Relaxed structures: Fm-3m HgF2(111) on P21/c GeS2(001)

8 cells of HgF2(111) on 1 of GeS2(001), with [1-21] along [100]; the film is strained by +2.9% and −1.0% in the plane and −1.2% along its normal. The learned potential PET-MAD placed the film on the substrate, for up to three pairs of terminations. DFT then relaxed up to 6 Å on each side of the interface, with the rest of the substrate held and the rest of the film rigid, and the same atoms of each slab alone.

The interface (112 F, 32 Ge, 56 Hg and 64 S atoms), relaxed in r2SCAN+rVV10:
264
Lattice="6.7167 0 0 0 16.1174 0 0 0 56" pbc="T T F"
S 4.19 5.237 6.519
S 0.811 5.28 6.527
S 2.165 1.76 6.674
S 5.541 8.606 6.801
S 1.497 14.319 6.878
S 4.841 12.149 6.954
S 4.791 15.656 7.793
Ge 2.595 16.022 7.827
Ge 5.853 4.895 7.943
Ge 2.499 5.55 7.926
Ge 5.955 10.474 7.933
S 1.433 10.85 7.864
Ge 1.343 2.411 8.65
Ge 1.462 12.935 8.61
Ge 4.803 13.602 8.629
S 5.87 2.808 8.705
S 2.524 7.586 8.824
Ge 4.719 7.967 8.782
S 2.47 4.095 9.59
S 5.807 6.244 9.706
S 1.758 0.553 9.799
S 5.147 9.828 9.918
S 3.112 13.293 10.036
S 6.496 13.305 10.019
S 0.726 2.716 12.332
S 4.127 2.712 12.312
S 2.064 6.241 12.406
S 1.42 9.818 12.605
S 5.468 15.525 12.589
S 4.747 11.985 12.764
Ge 2.501 8.097 13.548
S 4.699 8.467 13.495
S 1.357 13.26 13.648
Ge 2.426 2.441 13.717
Ge 5.768 3.103 13.749
Ge 5.881 13.653 13.726
Ge 1.264 5.595 14.392
Ge 4.718 10.5 14.401
Ge 1.376 11.161 14.369
S 5.787 5.201 14.471
Ge 4.643 0.039 14.571
S 2.446 0.409 14.624
S 2.397 3.926 15.355
S 5.724 1.759 15.514
S 1.676 7.466 15.53
S 5.081 14.3 15.712
S 3.017 10.771 15.806
S 6.418 10.775 15.787
S 4.042 5.347 18.042
S 1.978 1.818 18.136
S 0.641 5.343 18.061
S 5.383 8.651 18.318
S 1.335 14.358 18.334
S 4.662 12.191 18.493
S 4.613 15.709 19.224
Ge 2.416 16.079 19.277
Ge 2.341 5.618 19.447
S 1.271 10.916 19.377
Ge 5.683 4.956 19.479
Ge 5.795 10.523 19.456
Ge 1.178 2.464 20.122
Ge 1.291 13.015 20.099
Ge 4.633 13.676 20.131
S 5.702 2.857 20.2
Ge 4.558 8.02 20.3
S 2.36 7.65 20.353
S 2.312 4.132 21.084
S 5.638 6.3 21.243
S 1.59 0.592 21.259
S 4.995 9.876 21.442
S 2.931 13.405 21.535
S 6.332 13.402 21.516
S 3.976 2.564 23.899
S 0.596 2.712 23.91
S 1.213 9.581 23.997
S 4.551 11.861 24.099
S 1.754 5.937 24.258
S 5.156 15.456 24.329
S 4.484 8.293 24.916
Ge 2.294 7.888 25.03
S 1.149 13.094 25.023
Ge 5.679 13.507 25.131
Ge 2.268 2.29 25.296
Ge 5.611 3.009 25.314
Ge 4.508 10.364 25.71
Ge 1.155 10.987 25.698
S 2.166 0.247 26.124
S 5.521 5.061 26.12
Ge 0.984 5.469 26.48
Ge 4.337 15.953 26.521
S 5.75 1.548 27.007
S 2.391 3.757 26.983
S 1.418 7.595 27.089
S 2.804 10.621 27.129
S 6.171 10.692 27.127
S 4.752 13.823 27.161
F 0.662 5.34 28.403
F 3.998 16.106 28.431
F 4.558 7.655 28.765
F 1.218 13.759 28.789
F 4.467 3.758 29.147
F 1.118 1.564 29.16
F 1.103 9.761 29.393
F 4.45 11.645 29.373
Hg 2.301 7.777 29.592
Hg 5.669 13.655 29.611
Hg 5.569 1.793 29.696
Hg 2.219 3.539 29.693
Hg 5.405 5.716 29.692
Hg 5.633 9.56 29.725
Hg 2.284 11.858 29.716
Hg 2.036 15.715 29.717
F 3.034 5.727 30.309
F 6.39 15.722 30.329
F 0.045 7.429 30.415
F 3.408 13.992 30.425
F 3.42 1.539 30.542
F 0.063 3.796 30.524
F 3.505 9.519 30.545
F 0.159 11.906 30.54
F 5.679 1.677 32.032
F 2.326 3.66 32.036
F 5.484 5.68 32.06
F 2.251 7.696 32.07
F 5.756 9.699 32.06
F 2.388 11.735 32.053
F 5.627 13.737 32.06
F 2.127 15.758 32.078
Hg 3.383 1.655 32.849
Hg 0.028 3.672 32.84
Hg 3.341 5.697 32.808
Hg 0.051 7.685 32.813
Hg 3.414 13.742 32.809
Hg 6.698 15.747 32.819
Hg 3.437 9.705 32.851
Hg 0.087 11.73 32.853
F 1.158 1.667 33.641
F 4.506 3.656 33.638
F 1.135 5.67 33.589
F 4.549 7.705 33.612
F 1.199 9.729 33.633
F 4.557 11.707 33.631
F 1.186 13.731 33.62
F 4.499 15.755 33.592
F 3.452 1.653 35.178
F 0.094 3.667 35.178
F 3.452 5.682 35.178
F 0.094 7.697 35.178
F 3.452 9.711 35.178
F 0.094 11.726 35.178
F 3.452 13.741 35.178
F 0.094 15.755 35.178
Hg 1.213 1.653 35.968
Hg 4.571 3.667 35.968
Hg 1.213 5.682 35.968
Hg 4.571 7.697 35.968
Hg 1.213 9.711 35.968
Hg 4.571 11.726 35.968
Hg 1.213 13.741 35.968
Hg 4.571 15.755 35.968
F 5.691 1.653 36.758
F 2.333 3.667 36.758
F 5.691 5.682 36.758
F 2.333 7.697 36.758
F 5.691 9.711 36.758
F 2.333 11.726 36.758
F 5.691 13.741 36.758
F 2.333 15.755 36.758
F 1.213 1.653 38.338
F 4.571 3.667 38.338
F 1.213 5.682 38.338
F 4.571 7.697 38.338
F 1.213 9.711 38.338
F 4.571 11.726 38.338
F 1.213 13.741 38.338
F 4.571 15.755 38.338
Hg 5.691 1.653 39.129
Hg 2.333 3.667 39.129
Hg 5.691 5.682 39.129
Hg 2.333 7.697 39.129
Hg 5.691 9.711 39.129
Hg 2.333 11.726 39.129
Hg 5.691 13.741 39.129
Hg 2.333 15.755 39.129
F 3.452 1.653 39.919
F 0.094 3.667 39.919
F 3.452 5.682 39.919
F 0.094 7.697 39.919
F 3.452 9.711 39.919
F 0.094 11.726 39.919
F 3.452 13.741 39.919
F 0.094 15.755 39.919
F 5.691 1.653 41.499
F 2.333 3.667 41.499
F 5.691 5.682 41.499
F 2.333 7.697 41.499
F 5.691 9.711 41.499
F 2.333 11.726 41.499
F 5.691 13.741 41.499
F 2.333 15.755 41.499
Hg 3.452 1.653 42.289
Hg 0.094 3.667 42.289
Hg 3.452 5.682 42.289
Hg 0.094 7.697 42.289
Hg 3.452 9.711 42.289
Hg 0.094 11.726 42.289
Hg 3.452 13.741 42.289
Hg 0.094 15.755 42.289
F 1.213 1.653 43.079
F 4.571 3.667 43.079
F 1.213 5.682 43.079
F 4.571 7.697 43.079
F 1.213 9.711 43.079
F 4.571 11.726 43.079
F 1.213 13.741 43.079
F 4.571 15.755 43.079
F 3.452 1.653 44.659
F 0.094 3.667 44.659
F 3.452 5.682 44.659
F 0.094 7.697 44.659
F 3.452 9.711 44.659
F 0.094 11.726 44.659
F 3.452 13.741 44.659
F 0.094 15.755 44.659
Hg 1.232 1.651 45.451
Hg 4.591 3.666 45.451
Hg 1.232 5.681 45.451
Hg 4.591 7.696 45.451
Hg 1.232 9.71 45.451
Hg 4.591 11.725 45.451
Hg 1.232 13.739 45.451
Hg 4.591 15.754 45.451
F 5.723 1.653 46.209
F 2.365 3.667 46.209
F 5.723 5.682 46.209
F 2.365 7.697 46.209
F 5.723 9.711 46.209
F 2.365 11.726 46.209
F 5.723 13.741 46.209
F 2.365 15.755 46.209
F 1.254 1.656 47.844
F 4.612 3.67 47.844
F 1.254 5.685 47.844
F 4.612 7.7 47.844
F 1.254 9.714 47.844
F 4.612 11.729 47.844
F 1.254 13.744 47.844
F 4.612 15.758 47.844
Hg 5.815 1.653 48.638
Hg 2.457 3.668 48.638
Hg 5.815 5.683 48.638
Hg 2.457 7.697 48.638
Hg 5.815 9.712 48.638
Hg 2.457 11.727 48.638
Hg 5.815 13.741 48.638
Hg 2.457 15.756 48.638
F 3.697 1.657 49.397
F 0.338 3.672 49.397
F 3.697 5.686 49.397
F 0.338 7.701 49.397
F 3.697 9.716 49.397
F 0.338 11.73 49.397
F 3.697 13.745 49.397
F 0.338 15.76 49.397

The strained slab of Fm-3m HgF2(111) alone (112 F and 56 Hg atoms), relaxed in r2SCAN+rVV10:
168
Lattice="6.7167 0 0 0 16.1174 0 0 0 34.56" pbc="T T F"
F 4.221 3.301 7.023
F 0.87 6.04 7.03
F 4.326 8.012 7.045
F 0.97 1.338 7.058
F 1.048 9.849 7.062
F 4.379 11.766 7.085
F 1.015 13.696 7.106
F 4.405 15.618 7.06
Hg 5.557 1.498 7.824
Hg 2.262 3.459 7.789
Hg 5.624 5.891 7.787
Hg 2.202 7.85 7.811
Hg 5.535 9.825 7.861
Hg 2.171 11.75 7.862
Hg 5.521 13.713 7.872
Hg 2.18 15.64 7.867
F 0.227 3.665 8.349
F 3.583 5.695 8.343
F 3.379 1.447 8.714
F 0.024 7.906 8.707
F 3.283 9.8 8.724
F 6.641 11.744 8.654
F 3.277 13.719 8.663
F 6.639 15.66 8.724
F 5.691 1.77 10.176
F 2.326 3.716 10.191
F 5.679 5.627 10.182
F 2.327 7.574 10.172
F 5.588 9.74 10.294
F 2.199 11.737 10.284
F 5.555 13.719 10.287
F 2.241 15.723 10.294
Hg 3.425 1.658 11.026
Hg 0.083 3.684 10.978
Hg 3.441 5.669 10.973
Hg 0.063 7.691 11.026
Hg 3.386 9.699 11.036
Hg 0.001 11.721 11.035
Hg 3.362 13.732 11.04
Hg 0.031 15.763 11.039
F 1.186 1.694 11.786
F 4.53 3.685 11.788
F 1.178 5.67 11.785
F 4.546 7.658 11.784
F 1.187 9.655 11.789
F 4.498 11.727 11.83
F 1.13 13.737 11.836
F 4.552 15.809 11.791
F 3.447 1.652 13.376
F 0.089 3.667 13.376
F 3.447 5.681 13.376
F 0.089 7.696 13.376
F 3.447 9.71 13.376
F 0.089 11.725 13.376
F 3.447 13.74 13.376
F 0.089 15.755 13.376
Hg 1.208 1.652 14.166
Hg 4.567 3.667 14.166
Hg 1.208 5.681 14.166
Hg 4.567 7.696 14.166
Hg 1.208 9.71 14.166
Hg 4.567 11.725 14.166
Hg 1.208 13.74 14.166
Hg 4.567 15.755 14.166
F 5.686 1.652 14.956
F 2.328 3.667 14.956
F 5.686 5.681 14.956
F 2.328 7.696 14.956
F 5.686 9.71 14.956
F 2.328 11.725 14.956
F 5.686 13.74 14.956
F 2.328 15.755 14.956
F 1.208 1.652 16.536
F 4.567 3.667 16.536
F 1.208 5.681 16.536
F 4.567 7.696 16.536
F 1.208 9.71 16.536
F 4.567 11.725 16.536
F 1.208 13.74 16.536
F 4.567 15.755 16.536
Hg 5.686 1.652 17.326
Hg 2.328 3.667 17.326
Hg 5.686 5.681 17.326
Hg 2.328 7.696 17.326
Hg 5.686 9.71 17.326
Hg 2.328 11.725 17.326
Hg 5.686 13.74 17.326
Hg 2.328 15.755 17.326
F 3.447 1.652 18.116
F 0.089 3.667 18.116
F 3.447 5.681 18.116
F 0.089 7.696 18.116
F 3.447 9.71 18.116
F 0.089 11.725 18.116
F 3.447 13.74 18.116
F 0.089 15.755 18.116
F 5.686 1.652 19.696
F 2.328 3.667 19.696
F 5.686 5.681 19.696
F 2.328 7.696 19.696
F 5.686 9.71 19.696
F 2.328 11.725 19.696
F 5.686 13.74 19.696
F 2.328 15.755 19.696
Hg 3.447 1.652 20.487
Hg 0.089 3.667 20.487
Hg 3.447 5.681 20.487
Hg 0.089 7.696 20.487
Hg 3.447 9.71 20.487
Hg 0.089 11.725 20.487
Hg 3.447 13.74 20.487
Hg 0.089 15.755 20.487
F 1.208 1.652 21.277
F 4.567 3.667 21.277
F 1.208 5.681 21.277
F 4.567 7.696 21.277
F 1.208 9.71 21.277
F 4.567 11.725 21.277
F 1.208 13.74 21.277
F 4.567 15.755 21.277
F 3.447 1.652 22.857
F 0.089 3.667 22.857
F 3.447 5.681 22.857
F 0.089 7.696 22.857
F 3.447 9.71 22.857
F 0.089 11.725 22.857
F 3.447 13.74 22.857
F 0.089 15.755 22.857
Hg 1.228 1.651 23.648
Hg 4.586 3.665 23.648
Hg 1.228 5.68 23.648
Hg 4.586 7.694 23.648
Hg 1.228 9.709 23.648
Hg 4.586 11.724 23.648
Hg 1.228 13.739 23.648
Hg 4.586 15.753 23.648
F 5.719 1.652 24.406
F 2.36 3.667 24.406
F 5.719 5.681 24.406
F 2.36 7.696 24.406
F 5.719 9.71 24.406
F 2.36 11.725 24.406
F 5.719 13.74 24.406
F 2.36 15.755 24.406
F 1.249 1.655 26.042
F 4.607 3.67 26.042
F 1.249 5.684 26.042
F 4.607 7.699 26.042
F 1.249 9.713 26.042
F 4.607 11.728 26.042
F 1.249 13.743 26.042
F 4.607 15.757 26.042
Hg 5.81 1.652 26.835
Hg 2.452 3.667 26.835
Hg 5.81 5.682 26.835
Hg 2.452 7.696 26.835
Hg 5.81 9.711 26.835
Hg 2.452 11.726 26.835
Hg 5.81 13.74 26.835
Hg 2.452 15.755 26.835
F 3.692 1.656 27.594
F 0.334 3.671 27.594
F 3.692 5.685 27.594
F 0.334 7.7 27.594
F 3.692 9.715 27.594
F 0.334 11.729 27.594
F 3.692 13.744 27.594
F 0.334 15.759 27.594
